Relaxed structures from a DFT study of a 3-layer stack of MoS2 in AbA CaC AbA stacking; sites lettered from the bottom, anions in capitals

They can include metastable forms, forms that only their symmetry keeps from distorting, and reference structures, such as a clean host or a free molecule. Many lattices were held, and may come from another functional.

A free-standing sheet (3 Mo and 6 S atoms), relaxed in r2SCAN+rVV10:
9
Lattice="2.7463 -1.5856 0 2.7463 1.5856 0 0 0 30" pbc="T T F"
S 0 0 7.22
Mo 1.831 0 8.779
S 0 0 10.337
S 3.662 0 13.442
Mo 0 0 15
S 3.662 0 16.558
S 0 0 19.663
Mo 1.831 0 21.221
S 0 0 22.78

A free-standing sheet (3 Mo and 6 S atoms), relaxed in rev-vdW-DF2:
9
Lattice="2.7394 -1.5816 0 2.7394 1.5816 0 0 0 30" pbc="T T F"
S 0 0 7.267
Mo 1.826 0 8.838
S 0 0 10.41
S 3.653 0 13.428
Mo 0 0 15
S 3.653 0 16.572
S 0 0 19.59
Mo 1.826 0 21.162
S 0 0 22.733

A free-standing sheet (1 Mo and 2 S atoms), relaxed in LDA with the lattice free:
3
Lattice="2.7023 -1.5602 0 2.7023 1.5602 0 0 0 18" pbc="T T F"
S 0 0 7.443
Mo 1.802 0 9
S 0 0 10.557

A free-standing sheet (3 Mo and 6 S atoms), relaxed in LDA:
9
Lattice="2.7023 -1.5602 0 2.7023 1.5602 0 0 0 30" pbc="T T F"
S 0 0 7.432
Mo 1.802 0 8.989
S 0 0 10.548
S 3.603 0 13.441
Mo 0 0 15
S 3.603 0 16.559
S 0 0 19.452
Mo 1.802 0 21.011
S 0 0 22.568
